Relaxed structures from a DFT study of Si on Hf's site in a stack of amorphous HfO2 and amorphous SiO2 between TiN(001) electrodes with 1.7 more O per nm²

They can include metastable forms and reference structures, such as a clean host or a free molecule. Learned potentials proposed many of the starting structures, and made any amorphous part.

A periodic cell (Hf34N65O122Si25Ti65), relaxed in r2SCAN:
311
Lattice="10.79 0 0 0 10.79 0 -0.2897 2.055 31.5144" pbc="T T T"
N 6.332 0.295 0.045
N 5.484 4.421 0.018
N 0.518 7.725 0.015
N 8.811 9.418 0.04
N 2.195 10.231 0.038
N 3.881 1.948 0.054
N 8.002 2.743 0.105
Ti 3.434 4.02 0.145
N 9.651 5.281 0.076
Ti 0.951 5.696 0.138
Ti 5.066 6.497 0.145
N 7.135 6.883 0.069
Ti 2.588 8.141 0.145
N 4.635 8.554 0.058
Ti 4.262 10.627 0.082
Ti 5.909 2.334 0.164
Ti 6.355 0.266 2.146
N 8.419 0.691 2.091
Ti 10.498 1.103 2.088
N 1.76 1.519 2.086
Ti 3.804 1.908 2.132
N 5.922 2.343 2.126
Ti 8.053 2.754 2.118
N 10.075 3.18 2.073
Ti 1.321 3.542 2.13
N 3.423 4.005 2.123
N 7.577 4.831 2.1
Ti 9.613 5.252 2.124
N 0.923 5.669 2.111
Ti 2.998 6.083 2.126
N 5.088 6.501 2.121
Ti 7.191 6.926 2.12
N 9.231 7.338 2.09
Ti 0.469 7.78 2.139
N 2.58 8.168 2.121
N 6.755 8.99 2.093
Ti 8.823 9.414 2.11
N 0.099 9.829 2.079
Ti 2.156 10.275 2.111
N 4.257 10.649 2.121
Ti 5.543 4.428 2.16
Ti 4.686 8.592 2.152
N 10.48 1.112 4.219
Ti 5.91 2.338 4.218
N 7.989 2.762 4.235
Ti 10.058 3.175 4.25
N 1.337 3.591 4.23
Ti 3.406 4.006 4.226
N 5.497 4.423 4.239
N 9.641 5.257 4.229
Ti 0.937 5.677 4.221
Ti 5.071 6.5 4.216
N 7.163 6.914 4.24
N 0.513 7.756 4.236
Ti 2.58 8.161 4.236
N 4.674 8.576 4.242
Ti 6.759 8.997 4.236
N 8.821 9.41 4.221
Ti 0.103 9.835 4.25
Ti 4.244 10.655 4.241
N 6.335 11.059 4.24
Ti 8.405 0.691 4.272
Ti 1.765 1.519 4.295
N 3.825 1.933 4.261
Ti 7.577 4.835 4.268
N 3.001 6.086 4.25
Ti 9.235 7.339 4.262
N 2.17 10.243 4.266
Ti 10.459 1.107 6.327
N 5.904 2.342 6.339
Ti 1.299 3.603 6.347
N 3.397 4.011 6.331
Ti 5.488 4.42 6.315
Ti 9.633 5.267 6.315
N 5.085 6.498 6.323
Ti 0.513 7.758 6.344
N 2.596 8.163 6.344
Ti 4.687 8.575 6.327
Ti 8.834 9.406 6.332
Ti 6.328 11.05 6.329
N 8.394 0.691 6.366
N 1.743 1.521 6.393
Ti 3.824 1.941 6.431
Ti 7.969 2.774 6.363
N 10.039 3.185 6.374
N 7.562 4.836 6.359
N 0.92 5.681 6.352
Ti 3.016 6.09 6.395
Ti 7.151 6.905 6.379
N 9.236 7.336 6.38
N 6.758 8.991 6.383
N 0.101 9.831 6.399
Ti 2.169 10.228 6.434
N 4.251 10.647 6.366
N 10.453 1.122 8.409
Ti 1.644 1.557 8.418
Ti 5.873 2.352 8.424
Ti 3.373 4.011 8.373
N 5.46 4.417 8.367
Ti 7.551 4.797 8.437
N 9.64 5.262 8.381
Ti 0.869 5.694 8.432
Ti 5.101 6.504 8.393
Ti 2.599 8.143 8.415
N 4.716 8.586 8.394
N 8.847 9.411 8.428
Ti 4.312 10.583 8.377
N 6.302 11.047 8.432
Ti 8.399 0.662 8.46
Ti 10.039 3.21 8.479
N 1.28 3.606 8.494
N 3.007 6.072 8.512
N 7.174 6.907 8.527
Ti 9.302 7.346 8.467
N 0.522 7.776 8.478
Ti 6.779 9.044 8.512
Ti 0.068 9.848 8.474
N 3.783 1.916 8.57
N 7.951 2.755 8.555
N 2.201 10.237 8.77
O 8.324 0.712 10.42
O 2.913 8.049 10.424
O 5.825 2.458 10.477
O 9.896 3.273 10.521
O 7.501 4.777 10.47
O 5.144 6.449 10.517
O 9.197 7.153 10.521
O 3.001 3.966 10.614
O 0.985 5.834 10.609
O 7.085 8.903 10.564
Hf 3.898 2.131 10.71
Hf 3.216 6.06 10.681
Hf 7.137 6.769 10.704
O 0.23 10.303 10.775
Hf 7.858 2.732 10.888
O 1.321 1.873 10.97
Hf 2.248 9.778 10.985
O 3.97 10.861 11.238
Hf 0.784 3.914 11.367
Si 0.349 0.793 11.818
Hf 7.969 10.134 11.868
Hf 10.498 7.084 11.978
O 1.406 8.232 12.344
O 6.993 1.145 12.509
O 9.784 1.201 12.597
O 10.334 5.116 12.608
O 4.024 2.209 12.743
O 2.832 5.661 12.675
O 9.409 8.833 12.692
O 8.071 3.464 12.808
O 7.198 6.701 12.814
O 1.517 11.015 12.842
O 6.221 9.538 12.935
O 5.189 4.508 13.128
Hf 5.059 11.23 13.19
O 1.37 3.494 13.419
Hf 6.949 4.86 13.754
Hf 2.348 7.255 13.826
Hf 3.451 3.92 13.883
O 4.224 7.78 14.031
Hf 8.238 1.793 14.078
O -0.129 7.047 14.149
Hf 6.203 7.938 14.179
O 3.649 10.289 14.32
O 8.388 10.494 14.433
Hf 0.006 4.764 14.545
Hf 9.867 8.979 14.691
Hf 2.089 11.501 14.821
O 9.772 3.006 15.043
O 6.036 11.664 14.953
O 3.571 2.102 15.095
O 6.889 3.255 15.119
O 1.873 5.602 15.068
O 6.161 6.172 15.212
O 0.203 10.659 15.203
O 8.099 8.166 15.447
O 1.864 8.434 15.44
O 8.619 5.269 15.45
O 4.3 4.263 15.757
O 5.69 9.085 15.829
O 8.272 1.53 16.215
Hf 5.224 2.34 16.227
Hf 3.72 9.084 16.161
O 1.312 2.022 16.324
Hf 7.217 10.385 16.284
O 3.564 7.023 16.598
Hf 10.273 1.124 16.689
Hf 8.331 3.594 16.684
O -0.012 5.375 16.745
O 10.362 7.995 16.696
O 2.907 10.816 16.722
Hf 5.101 5.709 16.839
Hf 1.452 6.85 16.807
Hf 8.7 6.762 16.898
O 9.111 10.229 17.219
O 6.319 3.881 17.492
O 6.171 11.654 17.55
O 9.92 2.833 17.75
O 6.79 6.79 17.709
Hf 2.307 1.588 18.056
O 4.163 2.496 18.067
O 8.729 5.007 18.248
O 6.95 9.336 18.176
O 0.554 11.078 18.23
O 1.503 8.429 18.261
O 4.146 9.026 18.452
Hf 10.353 9.228 18.478
Hf 0.123 4.346 18.592
O 1.696 5.77 18.601
O 4.552 6.177 18.752
O 9.203 7.471 19.001
O 1.542 3.114 19.075
Hf 5.743 7.92 19.066
O 7.639 2.057 19.288
Hf 5.941 3.005 19.289
Hf 7.122 10.931 19.378
Hf 2.567 9.146 19.754
O 2.806 11.291 19.863
O 9.053 10.268 20.009
Hf 3.027 5.686 20.086
Hf 8.448 5.939 20.119
O 5.388 11.97 20.154
O 7.102 4.294 20.537
O 10.204 4.791 20.54
O 0.526 9.279 20.466
O 4.64 4.42 20.594
O 6.355 6.642 20.614
O 6.327 9.337 20.637
O 3.224 7.553 20.663
Si 3.987 11.676 20.909
Si 5.93 5.19 21.256
Si 10.071 9.996 21.261
O 1.774 5.118 21.545
O 4.167 10.223 21.648
O 3.77 2.112 21.933
Si 0.343 4.532 21.946
O 8.457 6.23 22.043
O -0.19 11.316 21.98
Si 5.713 9.778 22.062
O 0.421 2.962 22.3
O 9.337 9.034 22.334
O 6.552 11.094 22.527
O 5.786 5.159 22.848
Si 0.472 1.543 23.037
O 10.417 5.181 23.246
O 5.664 8.706 23.25
O 2.001 11.883 23.36
Si 3.394 1.877 23.524
O 6.589 2.766 23.498
Si 8.966 5.867 23.52
O 0.68 8.446 23.663
Si 9.854 8.616 23.825
Si 6.251 12.016 23.852
Si 6.438 4.286 24.069
O 3.216 9.194 24.057
O 4.647 11.835 24.137
O 7.91 4.916 24.319
O 9.16 7.255 24.323
O 3.221 3.187 24.444
Si 4.64 8.549 24.495
O 10.515 12.204 24.461
O 4.356 6.99 24.811
Si 1.791 8.887 24.761
O 9.57 9.789 24.887
O 7.112 11.463 25.056
O 5.434 4.251 25.345
O 1.267 10.219 25.491
Si -0.202 10.916 25.474
Si 3.883 3.911 25.759
O 1.998 7.667 25.81
O 5.163 9.18 25.889
O 2.995 5.224 26.067
Si 3.325 6.777 26.071
Si 7.158 11.579 26.682
O 7.856 2.216 26.964
O 10.246 11.359 26.951
O 3.774 3.115 27.147
O 7.871 10.211 27.165
O 5.617 11.72 27.182
O 4.042 7.348 27.415
Si 4.929 8.72 27.456
O 8.188 4.818 27.587
O 8.661 7.505 27.623
O 1.683 12.467 27.623
O 10.16 3.026 27.831
Si 8.559 3.277 27.981
Si 0.107 12.386 28.032
Si 7.91 8.891 28.131
O 6.321 8.489 28.191
O 4.149 9.89 28.285
Si 2.82 2.562 28.358
Si 8.511 6.126 28.533
Si 4.979 11.279 28.606
O 3.904 12.393 29.198
O 2.08 3.535 29.389
O 8.056 2.922 29.47
O 9.768 5.641 29.451
O 8.667 9.301 29.486
O -0.101 11.816 29.501
O 7.306 6.5 29.555
O 6.212 11.068 29.582
Ti 8.101 2.775 31.291
Ti 1.569 3.585 31.256
Ti 9.844 5.268 31.281
Ti 8.918 9.359 31.303
Ti -0.18 11.871 31.347
Ti 7.242 6.853 31.361
Ti 6.459 11.069 31.441
N 10.228 3.191 31.498
N 1.087 5.647 31.508
N 2.716 8.139 31.492

A periodic cell (Hf34N65O122Si25Ti65), relaxed in r2SCAN:
311
Lattice="10.79 0 0 0 10.79 0 -0.2897 2.055 31.5144" pbc="T T T"
N 6.358 0.287 0.035
N 3.913 1.938 0.047
N 5.512 4.41 0.014
N 0.544 7.716 0.005
N 8.84 9.404 0.03
N 2.222 10.216 0.028
N 8.035 2.737 0.097
Ti 3.465 4.013 0.136
N 9.679 5.271 0.07
Ti 0.979 5.684 0.133
Ti 5.095 6.487 0.139
N 7.165 6.873 0.062
Ti 2.62 8.133 0.137
N 4.664 8.545 0.051
Ti 4.291 10.619 0.07
Ti 5.937 2.323 0.155
Ti 6.39 0.254 2.136
N 8.449 0.68 2.081
Ti 10.526 1.09 2.079
N 1.791 1.51 2.06
Ti 3.837 1.901 2.126
N 5.955 2.333 2.117
Ti 8.084 2.747 2.107
N 10.105 3.171 2.077
Ti 1.348 3.537 2.12
N 3.454 3.997 2.115
N 7.607 4.822 2.098
Ti 9.641 5.245 2.118
N 0.954 5.661 2.104
Ti 3.032 6.072 2.119
N 5.119 6.492 2.117
Ti 7.219 6.917 2.116
N 9.26 7.326 2.086
Ti 0.498 7.767 2.132
N 2.61 8.156 2.112
Ti 4.715 8.58 2.144
N 6.784 8.979 2.085
Ti 8.853 9.399 2.1
N 0.129 9.818 2.068
Ti 2.185 10.262 2.102
N 4.287 10.638 2.11
Ti 5.576 4.422 2.154
N 10.512 1.099 4.198
N 3.861 1.924 4.243
Ti 5.95 2.329 4.216
N 8.024 2.752 4.231
N 1.372 3.58 4.217
Ti 3.44 4.005 4.222
N 5.534 4.414 4.234
N 9.675 5.247 4.226
Ti 0.969 5.665 4.208
Ti 5.104 6.491 4.212
N 7.195 6.901 4.241
N 0.544 7.743 4.231
Ti 2.611 8.148 4.225
N 4.705 8.564 4.238
Ti 6.79 8.984 4.224
N 8.851 9.397 4.213
Ti 0.13 9.82 4.239
N 2.202 10.232 4.246
Ti 4.282 10.638 4.236
N 6.368 11.048 4.23
Ti 8.435 0.679 4.256
Ti 1.8 1.508 4.257
Ti 10.091 3.166 4.26
Ti 7.614 4.825 4.265
N 3.034 6.077 4.25
Ti 9.265 7.323 4.263
Ti 10.507 1.077 6.296
N 5.936 2.332 6.327
Ti 1.371 3.587 6.326
N 3.443 4.008 6.328
Ti 5.524 4.42 6.317
Ti 9.674 5.266 6.317
N 5.117 6.49 6.326
Ti 0.541 7.751 6.339
N 2.623 8.159 6.345
Ti 4.718 8.56 6.327
Ti 8.858 9.387 6.325
N 4.288 10.634 6.347
Ti 6.367 11.03 6.317
N 8.43 0.677 6.357
N 1.79 1.51 6.36
Ti 3.876 1.932 6.38
Ti 7.992 2.76 6.369
N 10.083 3.17 6.354
N 7.604 4.824 6.364
N 0.956 5.668 6.354
Ti 3.044 6.093 6.409
Ti 7.181 6.888 6.386
N 9.266 7.322 6.382
N 6.786 8.974 6.382
N 0.129 9.815 6.374
Ti 2.201 10.22 6.403
Ti 10.112 3.15 8.337
N 10.499 1.115 8.371
Ti 1.726 1.55 8.439
Ti 5.94 2.353 8.392
Ti 3.412 4.015 8.376
N 5.512 4.412 8.37
N 9.683 5.223 8.409
Ti 0.89 5.661 8.448
Ti 5.132 6.5 8.403
Ti 2.608 8.151 8.427
N 4.74 8.578 8.398
N 8.866 9.398 8.42
Ti 0.059 9.864 8.448
Ti 4.357 10.577 8.351
N 6.34 11.035 8.42
Ti 8.41 0.652 8.458
N 3.869 1.926 8.508
N 1.326 3.589 8.476
Ti 7.617 4.771 8.45
N 3.033 6.083 8.54
N 7.205 6.883 8.538
Ti 9.331 7.324 8.472
N 0.539 7.763 8.463
Ti 6.814 9.029 8.536
N 8.032 2.74 8.613
N 2.213 10.216 8.678
O 8.279 0.694 10.431
O 1.939 1.501 10.433
O 5.844 2.443 10.447
O 7.607 4.732 10.505
O 5.147 6.453 10.54
O 9.212 7.13 10.538
O 2.824 8.177 10.45
O 3.057 4.001 10.629
O 0.968 5.777 10.601
O 7.105 8.867 10.572
Hf 3.862 2.098 10.709
Hf 3.194 6.191 10.665
Hf 7.155 6.746 10.712
O 0.048 10.409 10.671
Hf 7.728 2.658 10.922
Hf 2.122 10.044 10.885
O 10.443 2.526 11.079
O 4.014 10.818 11.299
Hf 1.064 3.947 11.525
Si -0.107 0.955 11.652
Hf 7.915 10.126 11.95
Hf 10.454 7.067 12.043
O 1.294 8.27 12.369
O 6.827 1.132 12.511
O 10.462 5.023 12.643
O 2.636 5.563 12.63
O 1.227 11.409 12.602
O 9.419 0.859 12.682
O 3.89 2.179 12.767
O 8.019 3.404 12.84
O 7.172 6.655 12.832
O 9.32 8.764 12.766
O 6.154 9.509 12.956
O 5.157 4.498 13.164
Hf 4.939 11.176 13.198
O 1.43 3.273 13.563
Hf 6.931 4.83 13.795
Hf 2.276 7.255 13.8
O 4.162 7.732 13.89
Hf 3.453 3.973 13.993
Hf 8.043 1.723 14.131
O 10.568 6.976 14.193
Hf 6.133 7.901 14.175
O 3.352 10.392 14.283
Hf 1.905 1.077 14.48
O 8.259 10.422 14.491
Hf -0.056 4.704 14.636
Hf 9.82 8.984 14.754
O 9.709 2.899 15.04
O 1.869 5.555 15.046
O 5.977 11.642 14.969
O 3.558 2.146 15.129
O 0.241 10.711 15.067
O 6.816 3.235 15.172
O 6.129 6.151 15.232
O 1.783 8.394 15.419
O 8.611 5.191 15.478
O 8.029 8.114 15.479
O 4.259 4.284 15.846
O 5.555 9.086 15.791
Hf 3.571 9.202 16.133
O 8.198 1.476 16.284
O 1.276 2.051 16.27
Hf 5.163 2.308 16.298
Hf 7.144 10.321 16.303
Hf 10.25 1.11 16.598
O 3.535 7.07 16.584
O 0.018 5.291 16.739
O 10.347 7.901 16.703
Hf 8.26 3.529 16.761
Hf 1.449 6.814 16.81
Hf 5.055 5.756 16.88
Hf 8.651 6.73 16.903
O 3.099 10.909 16.905
O 9.181 10.115 17.01
O 6.277 3.892 17.534
O 6.102 11.608 17.572
O 9.898 2.791 17.749
O 6.759 6.791 17.73
Hf 2.264 1.589 18.029
O 4.122 2.556 18.131
O 1.503 8.466 18.206
O 6.987 9.346 18.188
O 0.525 11.078 18.154
O 8.71 4.989 18.262
Hf 10.336 9.214 18.425
O 4.149 9.021 18.525
Hf 0.096 4.315 18.605
O 1.639 5.796 18.634
O 4.513 6.213 18.788
O 9.167 7.472 18.994
O 1.521 3.126 19.102
Hf 5.743 7.949 19.089
O 7.563 2.112 19.265
Hf 5.853 3.071 19.34
Hf 7.052 10.988 19.378
Hf 2.542 9.172 19.742
O 9.022 10.318 19.944
O 2.743 11.32 19.884
Hf 2.974 5.722 20.119
Hf 8.433 5.944 20.13
O 5.337 12.011 20.171
O 0.477 9.296 20.412
O 7.063 4.337 20.564
O 4.605 4.478 20.644
O 10.178 4.796 20.553
O 6.33 6.689 20.647
O 6.303 9.382 20.64
O 3.121 7.579 20.704
Si 3.93 11.706 20.917
Si 10.031 10.026 21.205
Si 5.904 5.244 21.293
O 1.744 5.132 21.581
O 4.135 10.255 21.654
O 3.733 2.145 21.943
O 10.582 11.327 21.949
Si 0.313 4.54 21.962
O 8.435 6.237 22.052
Si 5.682 9.816 22.065
O 0.396 2.969 22.299
O 9.306 9.063 22.289
O 6.527 11.13 22.525
O 5.769 5.204 22.884
Si 0.448 1.544 23.02
O 5.643 8.734 23.245
O 10.387 5.183 23.265
O 1.977 11.891 23.358
Si 3.365 1.895 23.532
O 6.566 2.797 23.509
Si 8.944 5.884 23.532
O 0.655 8.47 23.625
Si 9.827 8.645 23.781
Si 6.227 12.044 23.855
O 3.193 9.205 24.045
Si 6.42 4.313 24.091
O 4.624 11.857 24.14
O 7.891 4.943 24.345
O 9.14 7.288 24.303
O 10.489 12.211 24.443
O 3.194 3.199 24.461
Si 4.618 8.565 24.488
Si 1.763 8.892 24.734
O 4.335 7.006 24.805
O 9.543 9.81 24.853
O 7.095 11.479 25.05
O 5.414 4.268 25.364
O 1.242 10.22 25.473
Si -0.224 10.923 25.454
Si 3.863 3.924 25.771
O 1.966 7.668 25.779
O 5.143 9.196 25.881
O 2.975 5.237 26.074
Si 3.298 6.791 26.06
Si 7.156 11.583 26.676
O 10.242 11.362 26.938
O 7.863 2.213 26.961
O 3.769 3.127 27.158
O 7.865 10.209 27.152
O 5.618 11.729 27.183
O 4.011 7.37 27.404
Si 4.918 8.727 27.447
O 8.198 4.813 27.583
O 8.661 7.501 27.606
O 1.693 12.458 27.623
O 10.171 3.023 27.823
Si 8.57 3.272 27.977
Si 0.114 12.379 28.021
Si 7.905 8.886 28.114
O 6.316 8.479 28.17
O 4.154 9.897 28.29
Si 2.823 2.559 28.364
Si 8.521 6.125 28.521
Si 4.99 11.281 28.608
O 3.916 12.396 29.203
O 2.082 3.528 29.396
O 9.785 5.643 29.435
O 8.075 2.917 29.467
O 8.67 9.291 29.47
O -0.092 11.806 29.49
O 7.323 6.5 29.55
O 6.229 11.063 29.575
Ti 8.133 2.766 31.289
Ti 1.586 3.577 31.267
Ti 9.868 5.262 31.26
Ti 8.939 9.351 31.284
Ti -0.151 11.852 31.334
Ti 7.271 6.846 31.359
Ti 6.484 11.059 31.435
N 10.253 3.184 31.488
N 1.113 5.641 31.499
N 2.746 8.129 31.484

A periodic cell (Hf34N65O122Si25Ti65), relaxed in r2SCAN:
311
Lattice="10.79 0 0 0 10.79 0 -0.2897 2.055 31.5144" pbc="T T T"
N 6.366 0.32 0.045
N 1.41 3.621 -0.003
N 5.52 4.446 0.026
N 0.55 7.749 0.016
N 8.843 9.437 0.04
N 2.226 10.251 0.033
N 3.917 1.973 0.058
N 8.039 2.773 0.105
N 9.685 5.31 0.08
Ti 0.987 5.723 0.145
N 7.171 6.909 0.077
Ti 2.626 8.166 0.149
N 4.669 8.579 0.064
Ti 4.296 10.655 0.084
Ti 5.945 2.359 0.166
Ti 3.47 4.046 0.151
Ti 5.101 6.522 0.154
Ti 6.397 0.289 2.144
N 8.46 0.715 2.09
Ti 10.538 1.125 2.088
N 1.798 1.545 2.078
Ti 3.842 1.935 2.139
N 5.963 2.368 2.127
Ti 8.097 2.781 2.119
N 10.115 3.206 2.078
Ti 1.357 3.57 2.135
N 3.463 4.032 2.129
N 7.616 4.856 2.11
Ti 9.65 5.281 2.131
N 0.963 5.695 2.118
Ti 3.039 6.107 2.133
N 5.126 6.526 2.131
Ti 7.229 6.951 2.127
N 9.269 7.361 2.099
Ti 0.506 7.803 2.145
N 2.618 8.191 2.125
N 6.793 9.013 2.096
Ti 8.861 9.433 2.111
N 0.137 9.852 2.078
Ti 2.194 10.297 2.109
N 4.296 10.674 2.12
Ti 5.584 4.456 2.167
Ti 4.725 8.615 2.159
N 6.381 0.292 4.236
N 10.526 1.134 4.214
Ti 5.962 2.364 4.225
N 8.037 2.787 4.235
N 1.383 3.616 4.236
Ti 3.453 4.04 4.235
N 5.543 4.449 4.248
N 9.685 5.28 4.239
Ti 0.983 5.7 4.231
Ti 5.11 6.526 4.222
N 0.554 7.777 4.245
Ti 2.62 8.184 4.242
N 4.715 8.598 4.249
Ti 6.802 9.019 4.243
N 8.865 9.428 4.224
Ti 0.144 9.854 4.248
Ti 4.291 10.676 4.238
Ti 8.451 0.711 4.268
Ti 1.81 1.544 4.284
N 3.873 1.96 4.257
Ti 10.102 3.2 4.26
Ti 7.621 4.859 4.278
N 3.044 6.113 4.267
N 7.205 6.935 4.256
Ti 9.277 7.358 4.275
N 2.214 10.268 4.259
Ti 10.527 1.123 6.321
N 5.959 2.37 6.335
Ti 1.361 3.617 6.349
N 3.452 4.046 6.346
Ti 5.54 4.458 6.326
Ti 9.681 5.292 6.333
Ti 4.731 8.593 6.333
Ti 8.877 9.411 6.334
N 4.305 10.673 6.348
Ti 6.38 11.065 6.32
N 8.45 0.708 6.356
N 1.801 1.552 6.385
Ti 3.883 1.975 6.402
Ti 8.028 2.801 6.363
N 10.098 3.204 6.374
N 7.614 4.858 6.372
N 0.967 5.701 6.369
Ti 3.058 6.123 6.431
N 5.127 6.526 6.351
Ti 7.195 6.92 6.41
N 9.278 7.35 6.41
Ti 0.551 7.776 6.355
N 2.636 8.192 6.354
N 6.802 9.006 6.387
N 0.144 9.849 6.388
Ti 2.219 10.267 6.434
Ti 8.442 0.671 8.434
N 10.522 1.134 8.402
Ti 5.991 2.385 8.404
Ti 3.463 4.076 8.405
N 5.523 4.452 8.383
N 9.687 5.269 8.41
Ti 2.621 8.191 8.43
N 4.753 8.621 8.405
N 8.882 9.413 8.436
Ti 4.411 10.623 8.35
N 6.371 11.067 8.409
Ti 1.723 1.619 8.451
N 3.898 1.964 8.527
Ti 10.09 3.197 8.456
N 1.347 3.627 8.507
Ti 7.615 4.814 8.453
Ti 0.916 5.683 8.453
Ti 5.103 6.536 8.45
Ti 9.351 7.352 8.514
N 0.554 7.788 8.489
Ti 6.828 9.04 8.512
Ti 0.076 9.863 8.473
N 8.04 2.769 8.563
N 3.027 6.13 8.593
N 7.207 6.907 8.571
N 2.251 10.302 8.625
O 8.269 0.68 10.395
O 5.989 2.488 10.444
O 10.063 3.132 10.543
O 7.611 4.758 10.524
O 2.852 8.287 10.459
O 1.912 1.72 10.618
O 3.178 4.047 10.555
O 0.969 5.559 10.631
O 5.089 6.482 10.594
O 7.081 8.871 10.583
O 0.196 10.166 10.636
Hf 4.028 2.196 10.664
Hf 7.123 6.732 10.726
O 9.21 7.134 10.667
Hf 2.29 10.181 10.723
Hf 3.094 6.25 10.763
Hf 7.972 2.711 10.912
O 4.168 10.892 11.209
Hf 1.02 3.586 11.276
Hf 7.89 10.164 11.853
Hf 10.489 6.642 12.082
Si 10.654 10.613 12.177
O 1.427 7.588 12.306
O 6.895 1.073 12.505
O 9.589 0.978 12.56
O 4.093 2.159 12.736
O 2.927 5.382 12.7
O 9.786 9.271 12.69
O 1.393 10.805 12.72
O -0.104 4.708 12.849
O 8.127 3.334 12.9
O 7.238 6.601 12.887
O 6.228 9.449 12.994
Hf 5 11.13 13.162
O 5.397 4.407 13.292
O 1.572 2.879 13.592
Hf 3.623 3.832 13.888
Hf 7.161 4.767 13.896
Hf 2.394 7.002 13.88
O 4.242 7.598 13.921
O 10.153 7.076 14.052
Hf 8.046 1.628 14.175
Hf 6.164 7.838 14.159
O 3.503 10.255 14.263
O 8.378 10.417 14.494
Hf 2.006 11.692 14.589
Hf 0.219 4.044 14.74
Hf 9.909 8.904 14.867
O 6.06 11.563 14.943
O 1.818 5.421 15.013
O 3.662 2.019 15.117
O 9.736 2.497 15.053
O 0.306 10.656 15.107
O 6.892 3.117 15.295
O 1.6 8.26 15.339
O 6.404 6.132 15.422
O 7.96 8.188 15.45
O 8.667 4.911 15.572
O 4.285 4.254 15.791
O 5.509 8.976 15.828
Hf 3.507 9.109 16.098
O 1.241 2.139 16.227
Hf 7.141 10.192 16.248
Hf 5.197 2.238 16.29
O 8.162 1.298 16.499
O 3.413 6.977 16.468
Hf 10.237 11.798 16.61
O 0.232 4.875 16.722
Hf 8.351 6.553 16.667
O 2.834 10.859 16.679
Hf 1.327 6.63 16.773
O 10.18 7.532 16.777
Hf 5.001 5.746 16.858
O 9.301 9.913 16.881
Hf 8.13 3.322 17.071
O 5.942 11.459 17.511
O 6.157 3.997 17.571
O 9.881 2.671 17.849
O 6.708 6.765 17.857
Hf 2.2 1.589 17.991
O 4.082 2.531 18.093
O 1.389 8.403 18.116
O 7.024 9.346 18.189
O 0.554 11.052 18.163
O 8.752 5.023 18.258
O 4.069 9.033 18.349
Hf 10.231 9.043 18.438
Hf 0.069 4.236 18.646
O 1.522 5.813 18.688
O 4.406 6.244 18.731
O 7.416 2.277 18.97
O 1.529 3.074 19.132
Hf 5.666 7.998 19.084
O 9.12 7.576 19.266
Hf 7.002 11.064 19.268
Hf 5.653 3.195 19.351
Hf 2.43 9.245 19.577
O 2.803 11.33 19.815
O 8.98 10.459 19.881
Hf 2.89 5.848 20.132
Hf 8.385 5.972 20.13
O 5.355 12.099 20.168
O 0.435 9.369 20.361
O 6.941 4.389 20.547
O 10.115 4.809 20.586
O 3.094 7.734 20.608
O 6.248 9.487 20.574
O 4.494 4.582 20.665
O 6.194 6.77 20.674
Si 3.935 11.746 20.901
Si 9.996 10.141 21.139
Si 5.823 5.318 21.317
O 1.67 5.27 21.595
O 4.152 10.348 21.692
O 3.708 2.208 21.896
O 10.581 11.432 21.884
Si 0.261 4.621 21.986
Si 5.695 9.89 22.047
O 8.32 6.24 22.056
O 9.283 9.181 22.239
O 0.424 3.058 22.331
O 6.565 11.183 22.518
O 5.706 5.226 22.903
Si 0.453 1.606 22.997
O 5.646 8.79 23.213
O 10.319 5.256 23.279
O 1.979 11.929 23.321
Si 3.361 1.946 23.497
O 6.592 2.851 23.513
Si 8.874 5.958 23.532
O 0.627 8.532 23.58
Si 9.8 8.733 23.726
Si 6.244 12.097 23.846
O 3.183 9.242 24.007
Si 6.395 4.359 24.107
O 4.633 11.923 24.097
O 9.081 7.39 24.242
O 3.178 3.24 24.439
O 7.839 5.035 24.384
O 10.496 12.259 24.418
Si 4.612 8.614 24.453
Si 1.747 8.933 24.688
O 4.332 7.053 24.772
O 9.53 9.881 24.82
O 7.089 11.525 25.053
O 5.393 4.287 25.376
O 1.236 10.258 25.441
Si -0.224 10.973 25.433
O 1.948 7.699 25.722
Si 3.836 3.957 25.762
O 5.13 9.247 25.85
O 2.963 5.282 26.049
Si 3.286 6.836 26.021
Si 7.16 11.625 26.679
O 10.245 11.405 26.92
O 7.87 2.253 26.965
O 3.735 3.16 27.146
O 7.867 10.249 27.153
O 5.624 11.774 27.187
O 3.991 7.423 27.365
Si 4.911 8.773 27.417
O 8.206 4.85 27.595
O 8.666 7.537 27.61
O 1.69 12.472 27.642
O 10.177 3.053 27.835
Si 8.576 3.309 27.987
Si 0.108 12.402 28.028
O 6.309 8.508 28.134
Si 7.9 8.919 28.111
O 4.155 9.938 28.273
Si 2.815 2.587 28.37
Si 8.529 6.164 28.532
Si 4.991 11.318 28.608
O 3.921 12.434 29.203
O 2.081 3.561 29.401
O 9.79 5.683 29.448
O 8.078 2.95 29.475
O 8.655 9.323 29.475
O -0.108 11.824 29.493
O 7.328 6.544 29.557
O 6.224 11.088 29.58
Ti 8.139 2.801 31.298
Ti 1.592 3.61 31.27
Ti 9.877 5.299 31.277
Ti 8.942 9.383 31.288
Ti -0.145 11.886 31.343
Ti 7.276 6.878 31.368
Ti 6.491 11.096 31.44
N 10.263 3.217 31.496
N 2.753 8.164 31.498
